Relaxed structures from a DFT study of GaCl3 adsorbed on bare cubic TaN(100), distorted

They can include metastable forms and reference structures, such as a clean host or a free molecule. Learned potentials proposed many of the starting structures, and made any amorphous part.

A slab (Cl3GaN48Ta48), relaxed in r2SCAN+rVV10 with the first 32 atoms held:
100
Lattice="12.4087 0 0 0 12.4087 0 0 0 26" pbc="T T F"
N 0 0 5
N 3.102 0 5
N 6.204 0 5
N 9.306 0 5
Ta 1.551 1.551 5
Ta 4.653 1.551 5
Ta 7.755 1.551 5
Ta 10.858 1.551 5
N 0 3.102 5
N 3.102 3.102 5
N 6.204 3.102 5
N 9.306 3.102 5
Ta 1.551 4.653 5
Ta 4.653 4.653 5
Ta 7.755 4.653 5
Ta 10.858 4.653 5
N 0 6.204 5
N 3.102 6.204 5
N 6.204 6.204 5
N 9.306 6.204 5
Ta 1.551 7.755 5
Ta 4.653 7.755 5
Ta 7.755 7.755 5
Ta 10.858 7.755 5
N 0 9.306 5
N 3.102 9.306 5
N 6.204 9.306 5
N 9.306 9.306 5
Ta 1.551 10.858 5
Ta 4.653 10.858 5
Ta 7.755 10.858 5
Ta 10.858 10.858 5
Ta 2.964 0.048 7.136
Ta 9.118 0.025 7.146
N 4.698 1.378 7.106
N 10.872 1.351 7.1
N 1.502 1.716 7.059
N 7.753 1.751 7.109
Ta 3.232 3.045 7.138
Ta 9.497 3.08 7.142
N 7.769 4.448 7.11
N 1.565 4.481 7.139
N 4.615 4.803 7.138
N 10.795 4.832 7.114
Ta 2.942 6.214 7.112
Ta 9.09 6.193 7.143
N 10.809 7.579 7.106
N 1.553 7.937 7.142
N 7.811 7.939 7.106
Ta 3.261 9.301 7.111
Ta 9.526 9.33 7.142
N 1.586 10.712 7.123
N 7.816 10.684 7.111
N 4.649 11.025 7.122
N 10.851 11.073 7.112
Ta 6.362 0.002 7.205
Ta 12.259 3.099 7.218
Ta 0.082 6.208 7.223
Ta 6.334 6.195 7.21
N 4.646 7.575 7.156
Ta 6.125 9.297 7.221
Ta 12.284 9.334 7.223
Ta 6.065 3.086 7.29
Ta 0.159 12.406 7.315
Ta 7.673 1.544 9.204
Ta 10.916 1.591 9.196
Ta 4.742 4.552 9.229
Ta 7.68 4.662 9.205
Ta 10.977 4.743 9.225
Ta 1.422 4.781 9.242
Ta 1.431 7.646 9.242
Ta 10.969 7.68 9.225
Ta 7.646 7.821 9.223
Ta 4.789 10.722 9.231
Ta 7.642 10.751 9.221
Ta 10.943 10.842 9.208
Ta 1.486 1.483 9.316
Ta 4.733 1.625 9.337
N 3.075 3.139 9.333
Ta 4.787 7.851 9.253
N 3.126 9.282 9.324
Ta 1.481 10.946 9.342
N 3.165 12.383 9.28
N 9.34 3.125 9.385
N 3.094 6.207 9.354
N 9.274 6.216 9.389
N 9.343 9.289 9.388
N 9.269 12.393 9.364
N 0.022 3.132 9.534
N 0.028 9.285 9.544
N 6.202 12.373 9.498
N 12.295 0.019 9.623
N 6.167 6.198 9.578
N 6.299 3.126 9.68
N 12.383 6.217 9.918
N 6.234 9.287 9.925
Cl 4.501 1.501 11.814
Cl 1.802 10.972 11.815
Ga 1.971 1.109 11.908
Cl 1.691 1.395 14.029

A slab (Cl3GaN48Ta48), relaxed in r2SCAN+rVV10 with the first 32 atoms held:
100
Lattice="12.4087 0 0 0 12.4087 0 0 0 26" pbc="T T F"
N 0 0 5
N 3.102 0 5
N 6.204 0 5
N 9.306 0 5
Ta 1.551 1.551 5
Ta 4.653 1.551 5
Ta 7.755 1.551 5
Ta 10.858 1.551 5
N 0 3.102 5
N 3.102 3.102 5
N 6.204 3.102 5
N 9.306 3.102 5
Ta 1.551 4.653 5
Ta 4.653 4.653 5
Ta 7.755 4.653 5
Ta 10.858 4.653 5
N 0 6.204 5
N 3.102 6.204 5
N 6.204 6.204 5
N 9.306 6.204 5
Ta 1.551 7.755 5
Ta 4.653 7.755 5
Ta 7.755 7.755 5
Ta 10.858 7.755 5
N 0 9.306 5
N 3.102 9.306 5
N 6.204 9.306 5
N 9.306 9.306 5
Ta 1.551 10.858 5
Ta 4.653 10.858 5
Ta 7.755 10.858 5
Ta 10.858 10.858 5
N 4.597 1.387 7.106
N 10.834 1.363 7.134
N 1.577 1.741 7.116
N 7.762 1.73 7.139
Ta 3.295 3.127 7.139
Ta 9.466 3.11 7.122
N 1.551 4.452 7.097
N 7.774 4.483 7.112
N 10.861 4.824 7.102
N 4.658 4.856 7.108
Ta 2.921 6.196 7.147
N 4.644 7.536 7.101
N 10.872 7.583 7.113
N 1.561 7.942 7.11
N 7.764 7.921 7.093
Ta 3.295 9.281 7.142
Ta 9.468 9.286 7.122
N 1.566 10.656 7.123
N 7.751 10.676 7.124
N 4.615 11.015 7.115
N 10.836 11.029 7.143
Ta 2.909 12.398 7.124
Ta 9.131 12.406 7.115
Ta 6.286 0.007 7.221
Ta 6.076 3.116 7.224
Ta 0.142 6.202 7.22
Ta 9.154 6.208 7.157
Ta 6.066 9.273 7.197
Ta 0.13 12.403 7.236
Ta 12.258 3.106 7.258
Ta 6.362 6.208 7.283
Ta 12.27 9.292 7.277
Ta 1.496 1.477 9.203
Ta 4.774 1.505 9.226
Ta 7.642 1.464 9.24
Ta 10.955 1.599 9.219
Ta 4.707 4.624 9.199
Ta 1.519 4.667 9.189
Ta 1.47 7.739 9.204
Ta 4.691 7.771 9.19
Ta 10.952 10.776 9.232
Ta 1.483 10.861 9.214
Ta 4.762 10.992 9.228
Ta 7.632 11.001 9.229
N 9.292 3.072 9.315
Ta 10.991 4.492 9.321
Ta 7.646 4.746 9.273
N 9.335 6.227 9.342
Ta 7.603 7.752 9.316
Ta 10.942 7.847 9.338
N 9.278 9.345 9.308
N 9.301 0.005 9.369
N 3.139 3.075 9.386
N 3.068 6.207 9.435
N 3.128 9.333 9.368
N 3.087 12.407 9.437
N 12.392 6.177 9.476
N 6.169 9.385 9.466
N 0.153 3.034 9.569
N 6.235 3.105 9.586
N 6.079 6.195 9.609
N 12.372 12.391 9.633
N 0.102 9.333 9.667
N 6.191 0.025 9.924
Ga 8.88 5.78 11.639
Cl 11.019 4.285 11.8
Cl 10.754 7.66 11.799
Cl 7.497 7.988 11.784

A slab (Cl3GaN48Ta48), relaxed in r2SCAN+rVV10 with the first 32 atoms held:
100
Lattice="12.4087 0 0 0 12.4087 0 0 0 26" pbc="T T F"
N 0 0 5
N 3.102 0 5
N 6.204 0 5
N 9.306 0 5
Ta 1.551 1.551 5
Ta 4.653 1.551 5
Ta 7.755 1.551 5
Ta 10.858 1.551 5
N 0 3.102 5
N 3.102 3.102 5
N 6.204 3.102 5
N 9.306 3.102 5
Ta 1.551 4.653 5
Ta 4.653 4.653 5
Ta 7.755 4.653 5
Ta 10.858 4.653 5
N 0 6.204 5
N 3.102 6.204 5
N 6.204 6.204 5
N 9.306 6.204 5
Ta 1.551 7.755 5
Ta 4.653 7.755 5
Ta 7.755 7.755 5
Ta 10.858 7.755 5
N 0 9.306 5
N 3.102 9.306 5
N 6.204 9.306 5
N 9.306 9.306 5
Ta 1.551 10.858 5
Ta 4.653 10.858 5
Ta 7.755 10.858 5
Ta 10.858 10.858 5
Ta 9.156 0.015 7.103
N 4.605 1.384 7.107
N 10.861 1.362 7.14
N 1.59 1.727 7.103
Ta 9.465 3.086 7.107
N 1.616 4.455 7.102
N 7.813 4.548 7.12
N 10.835 4.828 7.136
N 4.662 4.862 7.076
Ta 9.218 6.326 7.147
N 4.674 7.548 7.073
N 10.965 7.593 7.128
N 1.586 7.925 7.104
N 7.64 7.905 7.08
Ta 9.382 9.173 7.144
N 1.611 10.662 7.102
N 7.782 10.685 7.133
N 10.798 10.952 7.137
N 4.578 11.054 7.103
Ta 6.287 0.012 7.218
N 7.762 1.737 7.156
Ta 3.335 3.133 7.153
Ta 6.064 3.134 7.222
Ta 12.329 3.098 7.222
Ta 0.183 6.184 7.187
Ta 2.925 6.204 7.162
Ta 3.321 9.274 7.161
Ta 6.023 9.308 7.213
Ta 0.138 12.38 7.185
Ta 2.872 12.4 7.157
Ta 12.346 9.305 7.255
Ta 6.319 6.214 7.351
Ta 4.789 1.466 9.231
Ta 1.435 1.635 9.22
Ta 10.984 1.667 9.235
Ta 10.995 4.543 9.231
Ta 1.429 4.567 9.221
Ta 7.693 4.752 9.217
Ta 1.424 7.825 9.23
Ta 10.969 7.856 9.239
Ta 10.968 10.735 9.236
Ta 1.424 10.77 9.226
Ta 4.779 10.98 9.222
Ta 7.622 10.984 9.237
N 3.069 0.012 9.348
N 9.302 0.002 9.342
Ta 7.635 1.428 9.251
N 3.112 3.057 9.338
Ta 4.732 4.629 9.321
N 3.056 6.196 9.308
N 9.384 6.163 9.343
Ta 7.727 7.665 9.344
Ta 4.693 7.806 9.301
N 3.099 9.364 9.335
N 9.332 3.097 9.35
N 9.307 9.339 9.354
N 6.295 3.082 9.512
N 12.398 6.199 9.538
N 6.25 9.346 9.469
N 12.365 12.401 9.528
N 6.136 6.212 9.597
N 0.023 3.093 9.917
N 0.015 9.303 9.909
N 6.195 0.007 9.96
Cl 4.584 4.459 11.783
Cl 7.953 7.619 11.795
Cl 4.393 8.035 11.771
Ga 5.856 6.453 13.107

A slab (Cl3GaN48Ta48), relaxed in r2SCAN+rVV10 with the first 32 atoms held:
100
Lattice="12.4087 0 0 0 12.4087 0 0 0 26" pbc="T T F"
N 0 0 5
N 3.102 0 5
N 6.204 0 5
N 9.306 0 5
Ta 1.551 1.551 5
Ta 4.653 1.551 5
Ta 7.755 1.551 5
Ta 10.858 1.551 5
N 0 3.102 5
N 3.102 3.102 5
N 6.204 3.102 5
N 9.306 3.102 5
Ta 1.551 4.653 5
Ta 4.653 4.653 5
Ta 7.755 4.653 5
Ta 10.858 4.653 5
N 0 6.204 5
N 3.102 6.204 5
N 6.204 6.204 5
N 9.306 6.204 5
Ta 1.551 7.755 5
Ta 4.653 7.755 5
Ta 7.755 7.755 5
Ta 10.858 7.755 5
N 0 9.306 5
N 3.102 9.306 5
N 6.204 9.306 5
N 9.306 9.306 5
Ta 1.551 10.858 5
Ta 4.653 10.858 5
Ta 7.755 10.858 5
Ta 10.858 10.858 5
N 4.639 1.354 7.11
N 10.837 1.399 7.145
N 1.6 1.746 7.104
N 7.772 1.73 7.128
Ta 3.309 3.111 7.136
Ta 9.458 3.143 7.115
N 1.605 4.487 7.113
N 7.752 4.485 7.129
N 10.881 4.839 7.126
N 4.65 4.859 7.108
Ta 9.163 6.192 7.132
N 4.673 7.551 7.07
N 10.86 7.591 7.144
N 1.598 7.949 7.099
N 7.76 7.917 7.077
Ta 3.321 9.29 7.15
Ta 9.462 9.308 7.115
N 1.606 10.685 7.107
N 7.767 10.68 7.123
N 10.851 11.034 7.135
N 4.623 11.057 7.125
Ta 9.15 12.401 7.122
Ta 0.139 0.011 7.188
Ta 2.893 0.013 7.154
Ta 6.067 3.115 7.23
Ta 12.333 3.109 7.226
Ta 0.158 6.215 7.199
Ta 2.917 6.223 7.162
Ta 6.056 9.3 7.239
Ta 12.331 9.312 7.222
Ta 6.359 6.2 7.296
Ta 6.345 12.395 7.267
Ta 7.674 1.453 9.217
Ta 1.444 1.628 9.218
Ta 4.707 1.579 9.199
Ta 10.994 1.655 9.241
Ta 10.977 4.546 9.23
Ta 1.443 4.579 9.229
Ta 4.745 4.628 9.21
Ta 7.743 7.608 9.235
Ta 1.446 7.829 9.219
Ta 11.008 7.855 9.24
Ta 10.984 10.745 9.232
Ta 1.434 10.788 9.219
Ta 4.74 10.88 9.209
N 3.063 0.007 9.348
N 9.341 0.013 9.333
N 9.333 3.071 9.333
N 3.068 6.196 9.337
N 9.382 6.2 9.328
Ta 4.693 7.803 9.291
N 9.34 9.3 9.327
Ta 7.665 10.964 9.329
N 3.13 3.106 9.432
Ta 7.692 4.71 9.394
N 3.103 9.353 9.372
N 12.387 0.005 9.546
N 6.236 3.068 9.544
N 6.27 9.315 9.469
N 6.095 0.049 9.645
N 6.116 6.215 9.565
N 12.402 6.201 9.552
N 0.026 3.104 9.899
N 0.031 9.311 9.904
Cl 7.894 4.683 11.779
Cl 4.629 8.055 11.811
Ga 7.135 8.355 11.845
Cl 7.702 10.867 11.842

A slab (Cl3GaN48Ta48), relaxed in r2SCAN+rVV10 with the first 32 atoms held:
100
Lattice="12.4087 0 0 0 12.4087 0 0 0 26" pbc="T T F"
N 0 0 5
N 3.102 0 5
N 6.204 0 5
N 9.306 0 5
Ta 1.551 1.551 5
Ta 4.653 1.551 5
Ta 7.755 1.551 5
Ta 10.858 1.551 5
N 0 3.102 5
N 3.102 3.102 5
N 6.204 3.102 5
N 9.306 3.102 5
Ta 1.551 4.653 5
Ta 4.653 4.653 5
Ta 7.755 4.653 5
Ta 10.858 4.653 5
N 0 6.204 5
N 3.102 6.204 5
N 6.204 6.204 5
N 9.306 6.204 5
Ta 1.551 7.755 5
Ta 4.653 7.755 5
Ta 7.755 7.755 5
Ta 10.858 7.755 5
N 0 9.306 5
N 3.102 9.306 5
N 6.204 9.306 5
N 9.306 9.306 5
Ta 1.551 10.858 5
Ta 4.653 10.858 5
Ta 7.755 10.858 5
Ta 10.858 10.858 5
N 4.578 1.353 7.103
N 10.797 1.455 7.137
N 1.608 1.746 7.102
N 7.783 1.721 7.134
Ta 9.384 3.233 7.142
N 1.585 4.484 7.104
N 7.641 4.499 7.082
N 10.962 4.818 7.128
N 4.673 4.859 7.074
Ta 9.213 6.084 7.145
N 4.663 7.545 7.077
N 10.833 7.581 7.136
N 7.811 7.863 7.12
N 1.615 7.953 7.103
Ta 9.462 9.325 7.108
N 1.59 10.681 7.103
N 4.604 11.025 7.107
N 10.862 11.046 7.14
Ta 9.157 12.39 7.104
Ta 0.137 0.027 7.186
Ta 2.871 0.008 7.156
Ta 3.32 3.134 7.161
Ta 6.022 3.098 7.213
Ta 0.182 6.226 7.187
Ta 2.924 6.206 7.162
Ta 3.334 9.274 7.153
Ta 6.062 9.275 7.222
Ta 12.328 9.311 7.222
N 7.758 10.671 7.155
Ta 6.286 12.395 7.22
Ta 12.344 3.105 7.254
Ta 6.32 6.193 7.35
Ta 4.777 1.428 9.223
Ta 7.622 1.423 9.238
Ta 1.422 1.639 9.226
Ta 10.968 1.673 9.236
Ta 1.422 4.584 9.23
Ta 10.968 4.553 9.239
Ta 7.692 7.656 9.216
Ta 1.427 7.842 9.221
Ta 10.992 7.866 9.232
Ta 10.983 10.742 9.235
Ta 1.433 10.775 9.22
Ta 4.786 10.942 9.231
N 3.097 3.045 9.335
Ta 4.692 4.602 9.301
Ta 7.724 4.742 9.344
N 3.053 6.212 9.308
N 9.381 6.246 9.342
Ta 4.729 7.779 9.321
N 3.109 9.352 9.338
Ta 7.634 10.979 9.251
N 3.067 12.396 9.347
N 9.301 12.406 9.343
N 9.307 3.07 9.353
N 9.329 9.312 9.352
N 12.364 0.008 9.529
N 6.25 3.062 9.469
N 12.396 6.21 9.537
N 6.292 9.326 9.512
N 6.135 6.198 9.597
N 0.013 3.106 9.91
N 0.021 9.317 9.918
N 6.194 12.4 9.958
Cl 4.393 4.372 11.771
Cl 7.952 4.79 11.795
Cl 4.58 7.95 11.783
Ga 5.853 5.957 13.107

A slab (Cl3GaN48Ta48), relaxed in rev-vdW-DF2 with the first 32 atoms held:
100
Lattice="12.4534 0 0 0 12.4534 0 0 0 26.0936" pbc="T T F"
N 0 0 5.018
N 3.113 0 5.018
N 6.226 0 5.018
N 9.339 0 5.018
Ta 1.557 1.557 5.018
Ta 4.67 1.557 5.018
Ta 7.783 1.557 5.018
Ta 10.897 1.557 5.018
N 0 3.113 5.018
N 3.113 3.113 5.018
N 6.226 3.113 5.018
N 9.339 3.113 5.018
Ta 1.557 4.67 5.018
Ta 4.67 4.67 5.018
Ta 7.783 4.67 5.018
Ta 10.897 4.67 5.018
N 0 6.226 5.018
N 3.113 6.226 5.018
N 6.226 6.226 5.018
N 9.339 6.226 5.018
Ta 1.557 7.783 5.018
Ta 4.67 7.783 5.018
Ta 7.783 7.783 5.018
Ta 10.897 7.783 5.018
N 0 9.339 5.018
N 3.113 9.339 5.018
N 6.226 9.339 5.018
N 9.339 9.339 5.018
Ta 1.557 10.897 5.018
Ta 4.67 10.897 5.018
Ta 7.783 10.897 5.018
Ta 10.897 10.897 5.018
N 4.682 1.388 7.128
N 10.893 1.375 7.148
N 1.54 1.725 7.088
N 1.57 10.738 7.135
N 4.665 11.072 7.143
Ta 2.954 0.017 7.174
Ta 9.174 0.005 7.171
N 7.791 1.742 7.15
Ta 3.263 3.087 7.179
Ta 9.507 3.113 7.168
N 1.565 4.497 7.16
N 7.793 4.493 7.154
N 4.646 4.833 7.165
N 10.876 4.849 7.16
Ta 2.957 6.23 7.16
Ta 6.343 6.227 7.25
Ta 9.17 6.232 7.167
N 4.655 7.614 7.173
N 10.882 7.614 7.154
N 1.562 7.96 7.159
N 7.802 7.965 7.154
Ta 3.264 9.347 7.161
Ta 9.512 9.349 7.171
N 7.8 10.724 7.151
N 10.892 11.086 7.152
Ta 6.354 0.014 7.251
Ta 6.089 3.103 7.282
Ta 12.328 3.103 7.261
Ta 0.111 6.227 7.261
Ta 6.115 9.34 7.258
Ta 12.34 9.362 7.266
Ta 0.151 12.451 7.293
Ta 1.494 1.526 9.335
Ta 7.717 1.533 9.254
Ta 10.95 1.6 9.251
Ta 4.753 4.618 9.269
Ta 7.72 4.702 9.259
Ta 10.971 4.678 9.268
Ta 1.47 4.753 9.267
Ta 1.471 7.719 9.266
Ta 4.764 7.828 9.278
Ta 7.709 7.769 9.263
Ta 10.964 7.785 9.267
Ta 4.767 10.801 9.255
Ta 7.718 10.873 9.26
Ta 10.957 10.86 9.258
N 3.153 12.437 9.333
Ta 4.739 1.604 9.374
N 9.358 3.127 9.441
N 3.099 3.152 9.386
N 3.112 6.232 9.424
N 3.128 9.313 9.393
Ta 1.495 10.94 9.378
N 9.315 12.447 9.43
N 9.322 6.231 9.454
N 9.357 9.328 9.459
N 12.367 0.008 9.593
N 0.018 3.142 9.608
N 6.304 3.137 9.644
N 0.013 9.317 9.614
N 6.219 12.42 9.568
N 6.2 6.222 9.663
N 12.407 6.236 9.73
N 6.275 9.321 9.736
Cl 4.533 1.545 11.845
Cl 1.751 11 11.845
Ga 1.92 1.172 11.962
Cl 1.65 1.458 14.106

A slab (Cl3GaN48Ta48), relaxed in vdW-DF2 with the first 32 atoms held:
100
Lattice="12.7711 0 0 0 12.7711 0 0 0 26.7592" pbc="T T F"
N 0 0 5.146
N 3.193 0 5.146
N 6.385 0 5.146
N 9.578 0 5.146
Ta 1.596 1.596 5.146
Ta 4.789 1.596 5.146
Ta 7.981 1.596 5.146
Ta 11.175 1.596 5.146
N 0 3.193 5.146
N 3.193 3.193 5.146
N 6.385 3.193 5.146
N 9.578 3.193 5.146
Ta 1.596 4.789 5.146
Ta 4.789 4.789 5.146
Ta 7.981 4.789 5.146
Ta 11.175 4.789 5.146
N 0 6.385 5.146
N 3.193 6.385 5.146
N 6.385 6.385 5.146
N 9.578 6.385 5.146
Ta 1.596 7.981 5.146
Ta 4.789 7.981 5.146
Ta 7.981 7.981 5.146
Ta 11.175 7.981 5.146
N 0 9.578 5.146
N 3.193 9.578 5.146
N 6.385 9.578 5.146
N 9.578 9.578 5.146
Ta 1.596 11.175 5.146
Ta 4.789 11.175 5.146
Ta 7.981 11.175 5.146
Ta 11.175 11.175 5.146
N 1.446 1.702 7.246
N 4.94 1.481 7.328
N 8.047 4.572 7.318
N 11.108 4.99 7.323
Ta 3.126 6.487 7.332
N 11.132 7.823 7.339
N 8.05 8.145 7.33
Ta 3.279 9.465 7.323
N 8.062 10.973 7.336
N 1.657 11.111 7.323
N 4.763 11.275 7.331
N 11.159 11.4 7.345
Ta 3.146 0.174 7.384
N 11.185 1.398 7.351
N 8.026 1.768 7.359
Ta 3.239 3.014 7.367
Ta 9.819 3.186 7.357
Ta 12.585 3.214 7.412
N 1.641 4.67 7.357
N 4.741 4.848 7.365
Ta 6.562 6.342 7.428
Ta 9.341 6.366 7.366
N 4.868 7.811 7.419
N 1.529 8.139 7.391
Ta 9.832 9.608 7.359
Ta 12.615 9.627 7.427
Ta 6.591 12.745 7.383
Ta 9.365 12.767 7.366
Ta 0.055 6.392 7.505
Ta 6.349 9.55 7.5
Ta 6.337 3.176 7.559
Ta 0.115 12.75 7.608
Ta 11.27 1.57 9.52
Ta 4.895 4.634 9.549
Ta 7.868 4.739 9.54
Ta 1.451 4.933 9.548
Ta 11.331 4.908 9.549
Ta 4.959 11.022 9.525
Ta 7.845 11.027 9.545
Ta 11.3 11.189 9.534
N 9.569 0.001 9.563
Ta 1.548 1.498 9.621
Ta 7.842 1.697 9.55
N 3.179 3.218 9.612
N 9.609 3.187 9.601
N 3.16 6.375 9.605
N 9.568 6.387 9.61
Ta 1.452 7.812 9.577
Ta 11.319 7.853 9.553
Ta 4.958 8.129 9.593
Ta 7.854 8.083 9.55
N 3.253 9.571 9.577
N 9.614 9.568 9.613
N 3.283 12.727 9.559
Ta 4.908 1.693 9.706
Ta 1.538 11.278 9.679
N 6.412 12.75 9.724
N 0.024 3.209 9.779
N 6.34 6.373 9.809
N 0.037 9.549 9.779
N 12.669 0.016 10.015
N 6.475 3.258 10.181
N 12.753 6.378 10.31
N 6.422 9.57 10.31
Cl 4.685 1.515 12.204
Cl 1.808 11.192 12.166
Ga 1.933 1.253 12.352
Cl 1.654 1.502 14.542

A slab (Cl3GaN48Ta48), relaxed in rev-vdW-DF2 with the first 32 atoms held:
100
Lattice="12.4534 0 0 0 12.4534 0 0 0 26.0936" pbc="T T F"
N 0 0 5.018
N 3.113 0 5.018
N 6.226 0 5.018
N 9.339 0 5.018
Ta 1.557 1.557 5.018
Ta 4.67 1.557 5.018
Ta 7.783 1.557 5.018
Ta 10.897 1.557 5.018
N 0 3.113 5.018
N 3.113 3.113 5.018
N 6.226 3.113 5.018
N 9.339 3.113 5.018
Ta 1.557 4.67 5.018
Ta 4.67 4.67 5.018
Ta 7.783 4.67 5.018
Ta 10.897 4.67 5.018
N 0 6.226 5.018
N 3.113 6.226 5.018
N 6.226 6.226 5.018
N 9.339 6.226 5.018
Ta 1.557 7.783 5.018
Ta 4.67 7.783 5.018
Ta 7.783 7.783 5.018
Ta 10.897 7.783 5.018
N 0 9.339 5.018
N 3.113 9.339 5.018
N 6.226 9.339 5.018
N 9.339 9.339 5.018
Ta 1.557 10.897 5.018
Ta 4.67 10.897 5.018
Ta 7.783 10.897 5.018
Ta 10.897 10.897 5.018
N 1.581 1.739 7.149
N 7.783 4.499 7.142
N 4.669 4.86 7.142
N 10.898 4.851 7.149
N 4.681 7.601 7.111
N 7.787 7.947 7.111
N 1.574 7.968 7.144
N 7.783 10.724 7.136
Ta 0.118 0.007 7.242
Ta 2.944 0.005 7.177
N 4.662 1.379 7.154
N 10.878 1.397 7.167
N 7.796 1.731 7.156
Ta 3.287 3.121 7.165
Ta 9.491 3.136 7.164
N 1.582 4.509 7.161
Ta 0.127 6.234 7.25
Ta 2.958 6.245 7.179
Ta 9.177 6.215 7.176
N 10.885 7.617 7.165
Ta 3.296 9.329 7.177
Ta 9.487 9.344 7.166
N 1.577 10.726 7.154
N 4.659 11.079 7.157
N 10.885 11.069 7.154
Ta 9.177 12.442 7.167
Ta 6.104 3.128 7.257
Ta 12.35 3.12 7.253
Ta 6.372 6.226 7.284
Ta 6.088 9.334 7.256
Ta 12.343 9.342 7.252
Ta 6.366 12.441 7.283
Ta 1.477 1.545 9.259
Ta 7.71 1.49 9.261
Ta 4.716 1.577 9.255
Ta 10.994 1.602 9.27
Ta 4.728 4.627 9.251
Ta 10.98 4.61 9.259
Ta 1.474 4.675 9.273
Ta 7.763 7.7 9.278
Ta 1.478 7.765 9.258
Ta 11.001 7.83 9.269
Ta 10.991 10.841 9.261
Ta 1.478 10.908 9.262
Ta 4.729 10.904 9.253
N 9.374 0.02 9.397
N 9.363 3.087 9.393
Ta 7.73 4.709 9.42
N 3.082 6.206 9.418
N 9.389 6.232 9.395
Ta 4.708 7.816 9.353
N 9.366 9.336 9.387
N 3.097 9.373 9.401
Ta 7.718 10.965 9.386
N 3.084 0.005 9.452
N 3.119 3.109 9.453
N 6.166 6.224 9.55
N 6.266 9.351 9.492
N 6.147 0.03 9.639
N 6.241 3.084 9.582
N 12.427 0 9.664
N 0.038 3.111 9.729
N 12.429 6.22 9.663
N 0.045 9.341 9.723
Cl 7.883 4.716 11.825
Cl 4.604 7.947 11.835
Cl 7.818 10.898 11.844
Ga 7.244 8.114 12.095

A slab (Cl3GaN48Ta48), relaxed in vdW-DF2 with the first 32 atoms held:
100
Lattice="12.7711 0 0 0 12.7711 0 0 0 26.7592" pbc="T T F"
N 0 0 5.146
N 3.193 0 5.146
N 6.385 0 5.146
N 9.578 0 5.146
Ta 1.596 1.596 5.146
Ta 4.789 1.596 5.146
Ta 7.981 1.596 5.146
Ta 11.175 1.596 5.146
N 0 3.193 5.146
N 3.193 3.193 5.146
N 6.385 3.193 5.146
N 9.578 3.193 5.146
Ta 1.596 4.789 5.146
Ta 4.789 4.789 5.146
Ta 7.981 4.789 5.146
Ta 11.175 4.789 5.146
N 0 6.385 5.146
N 3.193 6.385 5.146
N 6.385 6.385 5.146
N 9.578 6.385 5.146
Ta 1.596 7.981 5.146
Ta 4.789 7.981 5.146
Ta 7.981 7.981 5.146
Ta 11.175 7.981 5.146
N 0 9.578 5.146
N 3.193 9.578 5.146
N 6.385 9.578 5.146
N 9.578 9.578 5.146
Ta 1.596 11.175 5.146
Ta 4.789 11.175 5.146
Ta 7.981 11.175 5.146
Ta 11.175 11.175 5.146
N 4.746 1.385 7.306
N 8.03 1.687 7.346
N 1.686 1.807 7.325
Ta 9.613 3.382 7.345
N 7.837 4.693 7.299
N 4.799 7.747 7.283
N 11.135 7.912 7.345
N 8.03 8.05 7.278
N 1.676 8.185 7.325
Ta 9.622 9.754 7.334
N 1.667 11.015 7.336
N 7.867 11.074 7.344
Ta 9.531 12.636 7.345
Ta 0.202 0.044 7.4
Ta 2.967 0.018 7.372
N 11.139 1.542 7.355
Ta 3.452 3.193 7.361
Ta 6.204 3.162 7.414
N 1.671 4.642 7.353
N 11.3 4.928 7.391
N 4.801 4.98 7.356
Ta 9.523 6.234 7.365
Ta 0.202 6.423 7.394
Ta 2.99 6.411 7.369
Ta 3.462 9.545 7.375
Ta 6.212 9.526 7.425
N 4.767 11.329 7.351
N 11.293 11.322 7.379
Ta 12.761 3.207 7.521
Ta 12.754 9.59 7.509
Ta 6.454 12.758 7.55
Ta 6.484 6.408 7.618
Ta 7.865 1.449 9.545
Ta 4.926 1.514 9.549
Ta 11.324 1.751 9.537
Ta 4.941 4.827 9.536
Ta 11.316 8.129 9.529
N 9.609 0.051 9.578
Ta 1.458 1.728 9.554
N 3.23 3.199 9.614
N 9.632 3.203 9.593
Ta 1.48 4.682 9.562
Ta 11.365 4.656 9.58
N 3.189 6.382 9.559
N 9.642 6.449 9.594
Ta 7.9 7.864 9.604
Ta 1.433 8.107 9.553
N 3.195 9.595 9.575
N 9.619 9.593 9.578
Ta 11.347 11.034 9.568
Ta 1.475 11.059 9.553
Ta 4.983 11.319 9.569
N 3.207 12.77 9.581
Ta 7.97 4.902 9.718
Ta 4.844 7.958 9.653
N 6.459 9.62 9.711
N 12.759 0.018 9.775
N 6.436 3.179 9.756
N 12.768 6.399 9.783
Ta 7.91 11.319 9.769
N 6.346 6.39 9.993
N 6.319 0.083 10.269
N 0.043 3.194 10.308
N 0.029 9.586 10.302
Cl 4.674 8.159 12.149
Cl 8.197 4.797 12.172
Cl 8.233 11.131 12.204
Ga 7.567 8.017 12.653
